Relaxed crystal structures

ZrNi2Si2 (I4/mmm), relaxed in r2SCAN:
{"group": "I4/mmm", "cell": {"a": 3.752, "c": 9.636}, "sites": [["Zr", "2a", 0, 0, 0], ["Ni", "4d", 0, 0.5, 0.25], ["Si", "4e", 0, 0, 0.3792]]}

Ho2NiSi3 (Fmmm), relaxed in r2SCAN:
{"group": "Fmmm", "cell": {"a": 7.884, "b": 8.059, "c": 13.66}, "sites": [["Ho", "8f", 0.25, 0.25, 0.25], ["Ho", "8h", 0, 0.2458, 0], ["Ni", "8i", 0, 0, 0.3333], ["Si", "8i", 0, 0, 0.1715], ["Si", "16n", 0.2412, 0, 0.4142]]}
